Relaxed structures from a DFT study of these cases:
- a 2-atom Cu cluster on monolayer WSe2
- a single Cu adatom on monolayer WSe2
- a 3-atom Cu cluster on monolayer WSe2
- a 4-atom Cu cluster on monolayer WSe2
- a 5-atom Cu cluster on monolayer WSe2
- a 6-atom Cu cluster on monolayer WSe2

They can include metastable forms and reference structures, such as a clean host or a free molecule. Learned potentials proposed many of the starting structures, and made any amorphous part.

A slab (Cu5Se32W16, net moment 1 μB), relaxed in r2SCAN+rVV10:
53
Lattice="13.1976 0 0 6.5988 11.4295 0 0 0 21.8" pbc="T T F"
Se 1.649 0.955 1.998
Se 4.952 0.956 2
Se 8.247 0.953 2.006
Se 11.547 0.954 2.003
Se 3.301 3.809 2.001
Se 6.597 3.805 2.001
Se 9.898 3.807 1.996
Se 13.2 3.806 2.001
Se 4.947 6.667 1.998
Se 8.241 6.66 2
Se 11.558 6.661 1.996
Se 14.852 6.667 2.001
Se 6.592 9.529 1.988
Se 9.901 9.535 2.001
Se 13.2 9.526 1.997
Se 16.495 9.525 2.003
W 8.238 8.578 3.647
W 0 -0.001 3.664
W 3.3 0.019 3.667
W 9.898 0 3.668
W 1.652 2.857 3.666
W 4.948 2.858 3.668
W 8.248 2.86 3.669
W 11.547 2.86 3.667
W 3.301 5.713 3.667
W 6.583 5.705 3.667
W 9.905 5.712 3.654
W 13.211 5.708 3.665
W 4.95 8.572 3.664
W 11.554 8.567 3.654
W 14.845 8.571 3.667
W 13.195 11.428 3.669
Se 1.646 0.955 5.336
Se 4.952 0.956 5.338
Se 8.248 0.952 5.333
Se 11.549 0.952 5.332
Se 3.299 3.81 5.335
Se 6.597 3.806 5.338
Se 9.899 3.817 5.334
Se 13.201 3.804 5.333
Se 4.946 6.67 5.336
Se 8.239 6.661 5.312
Se 11.557 6.661 5.327
Se 14.854 6.668 5.334
Se 6.601 9.524 5.328
Se 9.898 9.536 5.312
Se 13.192 9.52 5.334
Se 16.497 9.524 5.332
Cu 8.552 6.961 7.565
Cu 10.995 6.988 7.614
Cu 9.797 9.118 7.565
Cu 7.71 8.884 8.637
Cu 9.696 7.74 9.407

A slab (Cu5Se32W16, net moment 1 μB), relaxed in PBEsol:
53
Lattice="13.0828 0 0 6.5414 11.33 0 0 0 21.6103" pbc="T T F"
Se 1.636 0.945 1.964
Se 4.906 0.944 1.962
Se 8.176 0.945 1.963
Se 11.447 0.94 1.956
Se 3.274 3.774 1.955
Se 6.538 3.774 1.955
Se 9.814 3.781 1.957
Se 13.081 3.781 1.957
Se 4.906 6.607 1.953
Se 8.174 6.608 1.957
Se 11.447 6.615 1.959
Se 14.721 6.608 1.957
Se 6.541 9.442 1.957
Se 9.81 9.439 1.962
Se 13.085 9.438 1.962
Se 16.354 9.442 1.957
W 4.906 2.834 3.635
W 8.174 2.844 3.629
W 11.447 2.83 3.631
W 14.721 2.844 3.629
W 3.275 5.662 3.629
W 6.537 5.662 3.629
W 9.81 5.669 3.632
W 13.084 5.669 3.632
W 4.906 8.492 3.628
W 8.168 8.491 3.632
W 11.447 8.504 3.631
W 14.727 8.491 3.632
W 9.813 11.325 3.632
W 13.082 11.325 3.632
W 16.36 11.326 3.631
W 19.618 11.326 3.631
Se 11.447 0.945 5.308
Se 1.639 0.959 5.299
Se 4.906 0.958 5.334
Se 8.173 0.959 5.299
Se 3.272 3.774 5.315
Se 6.54 3.774 5.314
Se 9.814 3.781 5.304
Se 13.081 3.781 5.304
Se 4.906 6.606 5.305
Se 8.171 6.603 5.306
Se 11.447 6.613 5.306
Se 14.724 6.603 5.306
Se 6.533 9.436 5.307
Se 9.807 9.434 5.316
Se 13.088 9.434 5.316
Se 16.361 9.436 5.307
Cu 2.751 0.935 7.408
Cu 7.064 0.931 7.409
Cu 10.25 10.122 7.53
Cu 12.645 10.121 7.53
Cu 4.907 0.665 8.26

A slab (Cu5Se32W16, net moment 1 μB), relaxed in rev-vdW-DF2:
53
Lattice="13.2181 0 0 6.609 11.4472 0 0 0 21.8338" pbc="T T F"
Se 1.651 0.956 1.991
Se 4.957 0.953 1.987
Se 8.263 0.956 1.991
Se 11.566 0.951 1.989
Se 3.305 3.814 1.983
Se 6.608 3.814 1.983
Se 9.915 3.818 1.991
Se 13.217 3.818 1.991
Se 4.957 6.676 1.984
Se 8.259 6.675 1.987
Se 11.566 6.681 1.989
Se 14.873 6.675 1.987
Se 6.608 9.54 1.986
Se 9.91 9.536 1.987
Se 13.221 9.535 1.987
Se 16.523 9.54 1.986
W 4.957 2.866 3.669
W 8.258 2.872 3.67
W 11.566 2.859 3.673
W 14.874 2.872 3.67
W 3.309 5.721 3.667
W 6.605 5.721 3.666
W 9.911 5.727 3.671
W 13.221 5.727 3.671
W 4.957 8.581 3.666
W 8.252 8.579 3.668
W 11.566 8.591 3.667
W 14.879 8.579 3.668
W 9.913 11.442 3.666
W 13.219 11.442 3.666
W 16.528 11.444 3.67
W 19.821 11.444 3.669
Se 1.658 0.965 5.35
Se 8.255 0.966 5.35
Se 4.957 0.966 5.363
Se 11.566 0.953 5.357
Se 3.308 3.816 5.359
Se 6.605 3.816 5.359
Se 9.914 3.82 5.354
Se 13.217 3.82 5.354
Se 4.957 6.675 5.351
Se 8.255 6.672 5.353
Se 11.566 6.682 5.353
Se 14.877 6.672 5.353
Se 6.602 9.534 5.354
Se 9.909 9.532 5.359
Se 13.222 9.532 5.359
Se 16.529 9.534 5.354
Cu 2.749 0.92 7.555
Cu 7.165 0.918 7.554
Cu 10.349 10.203 7.642
Cu 12.781 10.202 7.642
Cu 4.957 0.66 8.374

A slab (Cu5Se32W16, net moment 1 μB), relaxed in PBEsol:
53
Lattice="13.0828 0 0 6.5414 11.33 0 0 0 21.6103" pbc="T T F"
Se 6.533 9.446 1.949
Se 1.634 0.945 1.959
Se 4.909 0.946 1.96
Se 8.175 0.945 1.966
Se 11.447 0.945 1.963
Se 3.272 3.776 1.959
Se 6.541 3.773 1.96
Se 9.811 3.774 1.957
Se 13.084 3.774 1.96
Se 4.905 6.61 1.959
Se 8.169 6.601 1.961
Se 11.458 6.603 1.957
Se 14.721 6.609 1.96
Se 13.084 9.444 1.957
Se 16.352 9.441 1.963
Se 9.815 9.452 1.961
W 3.272 0.017 3.636
W 6.538 -0.001 3.637
W 9.812 0 3.635
W 1.637 2.832 3.633
W 4.905 2.833 3.634
W 8.176 2.835 3.637
W 11.447 2.835 3.634
W 3.272 5.663 3.633
W 6.527 5.655 3.636
W 9.819 5.663 3.624
W 13.095 5.658 3.634
W 4.908 8.498 3.634
W 8.166 8.504 3.616
W 11.453 8.492 3.624
W 14.715 8.497 3.635
W 6.542 11.328 3.634
Se 1.632 0.947 5.311
Se 4.909 0.949 5.314
Se 8.178 0.944 5.309
Se 11.447 0.945 5.308
Se 3.271 3.777 5.309
Se 6.539 3.772 5.314
Se 9.813 3.784 5.311
Se 13.086 3.77 5.309
Se 4.902 6.61 5.311
Se 8.167 6.605 5.288
Se 11.456 6.604 5.304
Se 14.725 6.609 5.309
Se 6.546 9.439 5.308
Se 13.077 9.437 5.311
Se 16.353 9.441 5.308
Se 9.811 9.452 5.288
Cu 8.475 6.889 7.535
Cu 9.72 9.044 7.534
Cu 10.912 6.918 7.582
Cu 7.638 8.809 8.612
Cu 9.62 7.665 9.383

A slab (Cu5Se32W16, net moment 1 μB), relaxed in rev-vdW-DF2:
53
Lattice="13.2181 0 0 6.609 11.4472 0 0 0 21.8338" pbc="T T F"
Se 1.653 0.954 1.99
Se 4.958 0.955 1.99
Se 8.26 0.954 1.995
Se 11.566 0.954 1.992
Se 3.304 3.815 1.99
Se 6.609 3.814 1.99
Se 9.913 3.814 1.986
Se 13.221 3.813 1.989
Se 4.957 6.677 1.989
Se 8.252 6.667 1.989
Se 11.576 6.671 1.984
Se 14.873 6.677 1.989
Se 6.6 9.545 1.977
Se 13.22 9.541 1.986
Se 16.522 9.539 1.992
Se 9.918 9.552 1.988
W 8.252 8.591 3.649
W 3.306 0.017 3.676
W 6.606 -0.001 3.675
W 9.914 0 3.673
W 1.654 2.861 3.672
W 4.956 2.862 3.671
W 8.261 2.865 3.674
W 11.566 2.864 3.671
W 3.306 5.723 3.671
W 6.595 5.714 3.676
W 9.92 5.721 3.66
W 13.231 5.716 3.671
W 4.958 8.586 3.671
W 11.571 8.581 3.66
W 14.868 8.585 3.672
W 6.609 11.446 3.671
Se 8.254 6.676 5.334
Se 11.573 6.673 5.347
Se 6.615 9.536 5.349
Se 9.911 9.546 5.334
Se 1.648 0.957 5.359
Se 4.961 0.96 5.361
Se 8.262 0.954 5.355
Se 11.566 0.955 5.354
Se 3.306 3.816 5.356
Se 6.606 3.809 5.361
Se 9.915 3.822 5.355
Se 13.22 3.809 5.356
Se 4.951 6.68 5.359
Se 14.877 6.678 5.355
Se 13.212 9.535 5.356
Se 16.522 9.539 5.354
Cu 8.56 6.949 7.632
Cu 9.828 9.145 7.631
Cu 11.041 6.98 7.693
Cu 7.708 8.906 8.717
Cu 9.725 7.741 9.501

A slab (Cu6Se32W16), relaxed in r2SCAN+rVV10:
54
Lattice="13.1976 0 0 6.5988 11.4295 0 0 0 21.8" pbc="T T F"
Se 11.555 0.95 2.007
Se 1.655 0.956 1.996
Se 4.945 0.954 2.002
Se 8.236 0.955 1.994
Se 3.304 3.809 2.01
Se 6.601 3.811 2.008
Se 9.889 3.819 1.994
Se 13.209 3.815 1.989
Se 4.953 6.665 2.01
Se 8.247 6.672 2.005
Se 11.547 6.668 2.002
Se 14.85 6.666 2.001
Se 6.598 9.519 1.996
Se 9.895 9.525 2.005
Se 13.196 9.523 1.999
Se 16.499 9.514 1.989
W 11.548 2.881 3.644
W 16.477 11.417 3.644
W 3.295 0.001 3.666
W 1.648 2.854 3.668
W 4.952 2.853 3.672
W 8.252 2.854 3.667
W 3.299 5.715 3.67
W 6.604 5.715 3.674
W 9.893 5.722 3.665
W 13.199 5.712 3.663
W 4.95 8.574 3.669
W 8.241 8.574 3.669
W 11.546 8.572 3.665
W 14.849 8.571 3.662
W 6.621 11.415 3.661
W 13.186 11.426 3.663
Se 4.944 0.949 5.336
Se 8.245 0.941 5.327
Se 11.555 0.949 5.285
Se 1.65 0.952 5.338
Se 3.3 3.809 5.333
Se 6.608 3.805 5.34
Se 9.906 3.817 5.33
Se 13.194 3.81 5.326
Se 4.95 6.668 5.335
Se 8.249 6.673 5.338
Se 11.552 6.67 5.329
Se 14.846 6.669 5.331
Se 6.596 9.528 5.342
Se 9.897 9.526 5.33
Se 13.198 9.521 5.329
Se 16.494 9.529 5.326
Cu 11.346 1.064 7.542
Cu 8.78 1.158 7.605
Cu 9.986 3.24 7.607
Cu 12.106 2.937 8.695
Cu 16.699 10.895 8.683
Cu 10.161 1.744 9.395

A slab (Cu6Se32W16), relaxed in r2SCAN+rVV10:
54
Lattice="13.1976 0 0 6.5988 11.4295 0 0 0 21.8" pbc="T T F"
Se 1.65 0.952 2
Se 4.946 0.951 2.005
Se 8.248 0.951 1.997
Se 11.551 0.951 2.004
Se 3.298 3.81 1.996
Se 6.597 3.81 1.997
Se 9.899 3.81 1.997
Se 13.199 3.81 1.996
Se 4.948 6.668 1.996
Se 8.248 6.67 2.004
Se 11.549 6.668 1.996
Se 14.847 6.667 1.991
Se 6.599 9.524 2
Se 9.898 9.524 2
Se 13.197 9.523 1.996
Se 16.497 9.523 1.996
W 4.947 2.867 3.662
W 8.249 2.857 3.665
W 11.551 2.867 3.662
W 14.848 2.863 3.663
W 6.589 5.712 3.662
W 9.908 5.712 3.662
W 13.203 5.718 3.66
W 16.493 5.717 3.66
W 8.248 8.579 3.663
W 11.553 8.569 3.663
W 14.847 8.567 3.66
W 18.142 8.569 3.663
W 6.605 11.426 3.663
W 9.891 11.426 3.664
W 13.205 11.422 3.662
W 16.49 11.422 3.662
Se 4.951 0.954 5.323
Se 8.249 0.952 5.332
Se 11.546 0.954 5.323
Se 3.298 3.817 5.333
Se 6.599 3.81 5.332
Se 9.899 3.81 5.331
Se 13.2 3.817 5.332
Se 4.942 6.665 5.332
Se 8.248 6.665 5.323
Se 11.555 6.665 5.332
Se 14.847 6.667 5.33
Se 6.586 9.517 5.35
Se 9.912 9.517 5.35
Se 13.203 9.519 5.333
Se 16.492 9.519 5.332
Se 1.65 0.968 5.35
Cu 3.974 0.392 7.445
Cu 12.52 0.392 7.448
Cu 8.246 7.79 7.447
Cu 1.648 0.411 7.819
Cu 7.065 9.796 7.813
Cu 9.428 9.795 7.812

A slab (Cu6Se32W16), relaxed in r2SCAN+rVV10:
54
Lattice="13.1976 0 0 6.5988 11.4295 0 0 0 21.8" pbc="T T F"
Se 1.648 0.952 1.996
Se 4.948 0.954 1.997
Se 8.249 0.953 1.997
Se 11.549 0.953 1.996
Se 3.299 3.811 1.996
Se 6.599 3.813 2.005
Se 9.9 3.81 1.996
Se 13.197 3.809 1.992
Se 4.949 6.667 2
Se 8.249 6.667 1.999
Se 11.547 6.665 1.995
Se 14.848 6.666 1.996
Se 6.599 9.525 1.997
Se 9.895 9.523 2.005
Se 13.198 9.523 1.996
Se 16.5 9.523 2.005
W 3.297 0.011 3.662
W 6.599 0 3.665
W 9.901 0.011 3.663
W 13.198 0.003 3.664
W 4.939 2.855 3.662
W 8.259 2.854 3.662
W 11.553 2.86 3.661
W 14.843 2.86 3.659
W 6.6 5.724 3.663
W 9.902 5.713 3.664
W 13.198 5.71 3.659
W 16.492 5.712 3.664
W 4.958 8.569 3.662
W 8.241 8.568 3.662
W 11.556 8.565 3.661
W 14.84 8.565 3.662
Se 1.647 0.959 5.333
Se 4.949 0.952 5.332
Se 8.249 0.953 5.332
Se 11.551 0.958 5.333
Se 3.291 3.807 5.333
Se 6.599 3.807 5.322
Se 9.905 3.808 5.332
Se 13.198 3.81 5.329
Se 11.553 6.662 5.332
Se 14.841 6.662 5.332
Se 9.9 9.526 5.32
Se 13.197 9.524 5.332
Se 16.496 9.526 5.322
Se 4.937 6.661 5.35
Se 8.261 6.661 5.352
Se 6.599 9.539 5.354
Cu 6.609 4.941 7.439
Cu 8.906 8.971 7.434
Cu 17.49 8.98 7.438
Cu 5.419 6.942 7.807
Cu 7.78 6.943 7.843
Cu 6.599 8.982 7.891

A slab (Cu6Se32W16), relaxed in r2SCAN+rVV10:
54
Lattice="13.1976 0 0 6.5988 11.4295 0 0 0 21.8" pbc="T T F"
Se 1.652 0.955 1.985
Se 4.944 0.955 1.993
Se 8.23 0.959 1.983
Se 11.543 0.953 1.981
Se 3.303 3.814 2.007
Se 6.6 3.816 2.008
Se 9.891 3.823 1.99
Se 13.209 3.812 1.992
Se 4.952 6.673 2.018
Se 8.248 6.673 2.008
Se 11.554 6.663 2.003
Se 14.844 6.661 2.008
Se 6.6 9.52 1.999
Se 9.9 9.52 1.995
Se 13.199 9.518 1.996
Se 16.499 9.502 1.993
W 0.009 -0.001 3.648
W 11.544 2.875 3.64
W 16.471 11.417 3.63
W 1.652 2.849 3.663
W 4.95 2.853 3.669
W 8.259 2.857 3.66
W 6.605 5.72 3.678
W 9.902 5.723 3.667
W 13.199 5.708 3.672
W 16.494 5.717 3.677
W 4.959 8.585 3.678
W 8.255 8.58 3.668
W 11.55 8.571 3.663
W 14.843 8.565 3.667
W 9.897 11.426 3.655
W 13.185 11.425 3.656
Se 1.645 0.948 5.336
Se 4.942 0.947 5.328
Se 8.245 0.942 5.319
Se 11.527 0.954 5.298
Se 3.3 3.805 5.336
Se 6.605 3.805 5.334
Se 9.914 3.808 5.34
Se 13.196 3.773 5.349
Se 4.951 6.671 5.343
Se 8.254 6.675 5.338
Se 11.551 6.671 5.337
Se 14.843 6.664 5.342
Se 9.906 9.528 5.333
Se 13.192 9.524 5.331
Se 16.497 9.537 5.333
Se 6.61 9.553 5.36
Cu 12.817 2.219 7.383
Cu 19.42 11.145 7.363
Cu 9.129 0.953 7.534
Cu 10.49 2.928 7.519
Cu 17.113 10.416 7.507
Cu 11.23 0.957 8.547

A slab (Cu6Se32W16), relaxed in r2SCAN+rVV10:
54
Lattice="13.1976 0 0 6.5988 11.4295 0 0 0 21.8" pbc="T T F"
Se 1.642 0.937 1.984
Se 4.955 0.935 1.983
Se 8.252 0.96 1.998
Se 11.546 0.962 2.002
Se 3.3 3.805 1.983
Se 6.614 3.823 1.996
Se 9.9 3.81 2.011
Se 13.185 3.821 1.994
Se 4.951 6.668 1.996
Se 8.245 6.665 2.017
Se 11.546 6.666 2.012
Se 14.846 6.667 1.991
Se 6.595 9.52 2.001
Se 9.895 9.521 2.006
Se 13.199 9.52 1.995
Se 16.498 9.53 1.993
W 4.969 2.84 3.634
W 14.829 2.842 3.635
W 3.298 0.009 3.657
W 9.899 0.003 3.662
W 8.252 2.859 3.671
W 11.55 2.861 3.673
W 6.584 5.72 3.676
W 9.899 5.711 3.68
W 13.21 5.721 3.669
W 16.495 5.722 3.652
W 8.242 8.575 3.674
W 11.552 8.575 3.67
W 14.853 8.574 3.656
W 18.139 8.573 3.662
W 13.207 11.423 3.657
W 19.788 11.425 3.661
Se 8.252 0.949 5.333
Se 1.641 0.959 5.329
Se 4.96 0.955 5.325
Se 11.544 0.95 5.334
Se 3.301 3.783 5.298
Se 6.579 3.812 5.34
Se 9.9 3.807 5.345
Se 13.226 3.821 5.346
Se 8.245 6.669 5.342
Se 11.553 6.671 5.339
Se 14.863 6.671 5.346
Se 6.589 9.524 5.334
Se 9.899 9.533 5.332
Se 13.207 9.523 5.329
Se 16.494 9.53 5.33
Se 4.927 6.669 5.355
Cu 3.44 5.48 7.311
Cu 14.583 4.086 7.418
Cu 4.505 1.727 7.545
Cu 2.111 1.783 7.537
Cu 5.369 3.973 7.466
Cu 3.349 3.493 8.547

A slab (Cu6Se32W16), relaxed in PBEsol:
54
Lattice="13.0828 0 0 6.5414 11.33 0 0 0 21.6103" pbc="T T F"
Se 14.718 6.609 1.948
Se 1.636 0.941 1.968
Se 4.899 0.94 1.968
Se 8.177 0.941 1.951
Se 11.454 0.94 1.968
Se 3.268 3.774 1.954
Se 6.539 3.778 1.951
Se 9.814 3.778 1.951
Se 13.086 3.775 1.954
Se 4.906 6.613 1.953
Se 8.177 6.617 1.968
Se 11.447 6.613 1.954
Se 6.544 9.443 1.968
Se 9.81 9.443 1.968
Se 13.079 9.44 1.954
Se 16.357 9.44 1.953
W 4.904 2.844 3.628
W 8.177 2.832 3.626
W 11.45 2.844 3.627
W 14.718 2.836 3.635
W 6.53 5.661 3.627
W 9.824 5.661 3.628
W 13.086 5.667 3.623
W 16.35 5.667 3.623
W 8.177 8.507 3.641
W 11.451 8.495 3.635
W 14.718 8.493 3.623
W 17.985 8.495 3.635
W 6.55 11.325 3.641
W 9.804 11.325 3.641
W 13.092 11.322 3.627
W 16.344 11.322 3.627
Se 4.914 0.949 5.294
Se 8.177 0.946 5.303
Se 11.439 0.949 5.294
Se 1.635 0.962 5.343
Se 3.27 3.787 5.306
Se 6.543 3.776 5.303
Se 9.811 3.776 5.303
Se 13.083 3.786 5.306
Se 4.897 6.605 5.306
Se 8.177 6.6 5.294
Se 11.456 6.605 5.307
Se 14.718 6.609 5.299
Se 6.526 9.433 5.342
Se 9.827 9.433 5.343
Se 13.091 9.436 5.306
Se 16.345 9.436 5.306
Cu 3.948 0.393 7.388
Cu 12.404 0.393 7.389
Cu 8.175 7.714 7.389
Cu 1.635 0.418 7.797
Cu 6.996 9.705 7.792
Cu 9.356 9.705 7.791

A slab (Cu6Se32W16), relaxed in rev-vdW-DF2:
54
Lattice="13.2181 0 0 6.609 11.4472 0 0 0 21.8338" pbc="T T F"
Se 1.652 0.953 1.989
Se 4.954 0.952 1.994
Se 8.261 0.953 1.988
Se 11.568 0.952 1.994
Se 3.304 3.815 1.985
Se 6.608 3.816 1.988
Se 9.915 3.816 1.988
Se 13.219 3.815 1.984
Se 4.957 6.678 1.985
Se 8.261 6.68 1.994
Se 11.566 6.678 1.985
Se 14.87 6.678 1.979
Se 6.61 9.54 1.99
Se 9.913 9.54 1.99
Se 13.217 9.539 1.985
Se 16.523 9.539 1.985
W 4.954 2.871 3.669
W 8.261 2.862 3.672
W 11.568 2.871 3.669
W 14.87 2.867 3.669
W 6.6 5.721 3.669
W 9.923 5.721 3.669
W 13.222 5.726 3.663
W 16.518 5.726 3.664
W 8.261 8.592 3.671
W 11.57 8.583 3.669
W 14.87 8.58 3.664
W 18.171 8.583 3.669
W 6.615 11.444 3.671
W 9.908 11.444 3.671
W 13.225 11.44 3.669
W 16.516 11.44 3.669
Se 4.958 0.955 5.347
Se 11.565 0.954 5.347
Se 8.261 6.676 5.347
Se 14.87 6.677 5.349
Se 1.652 0.966 5.369
Se 8.261 0.953 5.355
Se 3.302 3.824 5.354
Se 6.608 3.816 5.355
Se 9.914 3.816 5.355
Se 13.221 3.824 5.354
Se 4.949 6.676 5.354
Se 11.574 6.675 5.354
Se 6.598 9.533 5.369
Se 9.925 9.533 5.369
Se 13.224 9.533 5.354
Se 16.517 9.533 5.354
Cu 3.999 0.402 7.551
Cu 12.524 0.402 7.551
Cu 8.261 7.783 7.551
Cu 1.652 0.427 7.939
Cu 7.066 9.803 7.936
Cu 9.457 9.803 7.935

A slab (Cu6Se32W16), relaxed in PBEsol:
54
Lattice="13.0828 0 0 6.5414 11.33 0 0 0 21.6103" pbc="T T F"
Se 1.635 0.948 1.948
Se 8.161 0.951 1.945
Se 4.9 0.947 1.952
Se 11.443 0.944 1.951
Se 3.274 3.78 1.965
Se 6.543 3.783 1.967
Se 9.808 3.788 1.95
Se 13.094 3.776 1.953
Se 4.91 6.614 1.975
Se 8.176 6.615 1.965
Se 11.453 6.607 1.96
Se 14.716 6.603 1.964
Se 6.543 9.441 1.96
Se 9.815 9.437 1.954
Se 13.083 9.435 1.954
Se 16.356 9.422 1.953
W 0.006 0.002 3.623
W 1.637 2.824 3.632
W 4.907 2.829 3.635
W 8.187 2.833 3.628
W 11.445 2.848 3.614
W 6.547 5.67 3.644
W 9.816 5.673 3.632
W 13.083 5.659 3.635
W 16.35 5.667 3.642
W 4.915 8.51 3.643
W 8.185 8.506 3.634
W 11.449 8.496 3.632
W 14.714 8.491 3.632
W 9.809 11.326 3.622
W 13.071 11.326 3.623
W 16.329 11.318 3.605
Se 1.627 0.94 5.32
Se 4.898 0.938 5.302
Se 8.172 0.935 5.297
Se 11.424 0.946 5.299
Se 13.082 3.743 5.325
Se 3.273 3.773 5.309
Se 6.548 3.772 5.307
Se 9.829 3.777 5.315
Se 4.907 6.613 5.314
Se 8.184 6.617 5.311
Se 11.451 6.612 5.309
Se 14.712 6.606 5.313
Se 9.82 9.446 5.307
Se 13.078 9.442 5.304
Se 6.553 9.467 5.335
Se 16.353 9.451 5.309
Cu 12.749 2.185 7.317
Cu 19.283 11.026 7.301
Cu 9.067 0.95 7.488
Cu 10.436 2.914 7.47
Cu 16.979 10.312 7.458
Cu 11.165 0.943 8.517

A slab (Cu6Se32W16), relaxed in rev-vdW-DF2:
54
Lattice="13.2181 0 0 6.609 11.4472 0 0 0 21.8338" pbc="T T F"
Se 1.652 0.957 1.975
Se 4.953 0.958 1.981
Se 8.246 0.961 1.975
Se 11.562 0.954 1.977
Se 3.309 3.821 1.996
Se 6.612 3.822 1.998
Se 9.909 3.825 1.982
Se 13.226 3.816 1.982
Se 4.96 6.684 2.007
Se 8.262 6.683 1.996
Se 11.571 6.673 1.991
Se 14.868 6.671 1.995
Se 6.609 9.538 1.99
Se 9.914 9.534 1.983
Se 13.219 9.533 1.983
Se 16.526 9.519 1.983
W 16.5 11.436 3.642
W 0.007 0.001 3.659
W 1.654 2.854 3.667
W 4.958 2.859 3.674
W 8.271 2.862 3.669
W 11.564 2.875 3.654
W 6.615 5.729 3.683
W 9.918 5.731 3.672
W 13.218 5.717 3.674
W 16.52 5.726 3.682
W 4.966 8.598 3.684
W 8.268 8.594 3.672
W 11.567 8.584 3.667
W 14.864 8.578 3.67
W 9.912 11.444 3.657
W 13.205 11.442 3.66
Se 4.949 0.948 5.349
Se 8.257 0.943 5.34
Se 11.548 0.952 5.334
Se 1.65 0.951 5.356
Se 3.304 3.811 5.356
Se 6.614 3.812 5.357
Se 9.931 3.815 5.362
Se 13.219 3.782 5.368
Se 4.959 6.682 5.364
Se 8.267 6.686 5.36
Se 11.569 6.682 5.357
Se 14.864 6.675 5.361
Se 9.922 9.544 5.352
Se 13.212 9.538 5.351
Se 16.52 9.549 5.353
Se 6.621 9.568 5.38
Cu 12.853 2.198 7.471
Cu 19.446 11.114 7.476
Cu 9.104 0.959 7.621
Cu 10.506 2.95 7.607
Cu 17.103 10.401 7.597
Cu 11.226 0.946 8.659
